Relaxed surfaces of Bi2MnTiO6 (P21)

Miller indices refer to the conventional cell with roughly a = 5.5 Å, b = 9.4 Å, c = 5.5 Å, beta = 90.5°. A slab's termination, or an adsorbate's site, needn't be the most stable one. Unless it was free, the lattice is the bulk crystal's, which may come from another functional.

A (010) slab (16 Bi, 8 Mn, 48 O and 8 Ti atoms), relaxed in r2SCAN+U with the first 38 atoms held:
80
Lattice="5.4831 0 0 -0.0314 11.3805 0 0 0 31.8549" pbc="T T F"
Mn 5.473 0.067 13.423
Ti 2.801 2.842 13.414
Mn 5.458 5.757 13.423
Ti 2.785 8.532 13.414
O 1.834 1.125 13.543
O 1.818 6.815 13.543
O 1.134 3.793 13.576
O 1.118 9.483 13.576
O 4.299 1.755 14.013
O 4.283 7.445 14.013
O 3.836 4.38 14.106
O 3.82 10.071 14.106
Bi 2.678 0.291 15.34
Bi 5.47 3.246 15.305
Bi 2.663 5.982 15.34
Bi 5.455 8.937 15.305
O 0.525 5.474 15.687
O 0.509 11.164 15.687
O 2.343 2.646 15.927
O 2.327 8.336 15.927
Ti 2.667 2.848 17.703
Mn -0.006 5.623 17.712
Ti 2.651 8.538 17.703
Mn -0.022 11.314 17.712
O 3.633 4.566 17.831
O 3.618 10.256 17.831
O 4.334 1.897 17.864
O 4.318 7.587 17.864
O 1.168 3.935 18.301
O 1.153 9.625 18.301
O 1.632 1.31 18.395
O 1.616 7 18.395
Bi -0.003 2.444 19.593
Bi 2.789 5.399 19.629
Bi -0.019 8.134 19.593
Bi 2.773 11.089 19.629
O 4.943 0.217 19.976
O 4.927 5.907 19.976
O 2.632 2.957 7.026
Ti 2.699 2.927 8.644
Mn 0.017 5.716 9.094
Mn 0.125 11.232 9.242
O 4.129 1.639 9.342
O 4.345 7.532 9.295
O 1.45 1.486 9.425
O 3.975 4.366 9.355
O 3.796 10.254 9.428
O 1.35 4.187 9.463
O 1.226 9.541 9.506
Ti 2.854 8.68 9.687
O 1.686 6.99 9.808
Bi 0.041 2.686 10.661
Bi 3.05 0.405 10.843
Bi 2.812 5.278 10.897
Bi 0.114 8.057 10.992
O 5.179 0.406 11.402
O 5.067 5.925 11.39
O 3.025 2.89 11.636
O 3.047 8.667 11.586
O 3.138 2.971 20.21
O 3.085 8.787 20.258
Mn 5.465 0.017 22.032
Ti 2.86 2.79 21.961
Mn 5.39 5.876 22.01
O 1.854 6.72 21.994
Ti 2.692 8.542 22.03
O 0.929 9.396 22.07
O 1.233 3.753 22.222
O 1.829 1.173 22.308
O 4.238 7.517 22.602
O 4.308 1.75 22.72
O 3.619 10.188 22.702
O 3.88 4.288 22.771
Bi -0.007 3.388 23.85
Bi 2.674 0.173 23.971
Bi 2.522 6.17 23.955
Bi 0.045 8.895 23.984
O 0.461 5.534 24.154
O 2.105 8.256 24.212
O 0.612 11.001 24.201

A (010) slab (8 Bi, 4 Mn, 24 O and 4 Ti atoms, net moment 1.6 μB), relaxed in r2SCAN+U with the first 18 atoms held:
40
Lattice="5.4831 0 0 -0.0157 5.6902 0 0 0 30.0794" pbc="T T F"
Mn -0.006 5.623 11.648
O 4.334 1.897 11.8
O 3.633 4.566 11.767
O 1.168 3.935 12.237
O 1.632 1.31 12.331
Bi -0.003 2.444 13.529
Bi 2.789 5.399 13.565
O 4.943 0.217 13.911
O 3.125 3.045 14.152
Mn 5.473 0.067 15.937
Ti 2.801 2.842 15.927
O 1.834 1.125 16.056
O 1.134 3.793 16.089
O 4.299 1.755 16.526
O 3.836 4.38 16.62
Bi 5.47 3.246 17.818
Bi 2.678 0.291 17.853
O 0.525 5.474 18.2
O 1.046 3.78 7.532
Mn 0.007 0.055 7.554
O 1.802 0.988 7.556
Ti 2.614 2.762 7.746
O 4.28 1.691 7.95
O 3.854 4.392 8.084
Bi 2.688 0.16 9.325
Bi 5.359 3.185 9.26
O 0.502 5.42 9.666
O 2.418 2.737 9.812
Ti 2.668 2.851 11.656
O 2.385 2.664 18.33
O 3.723 4.657 20.015
O 4.521 1.937 20.072
Ti 2.745 2.75 20.13
Mn 0.039 5.635 20.122
O 1.742 1.167 20.582
O 1.249 3.919 20.693
Bi 2.879 5.224 21.921
O 5.041 0.178 22.004
Bi 5.429 2.413 21.96
O 3.359 3.067 22.162
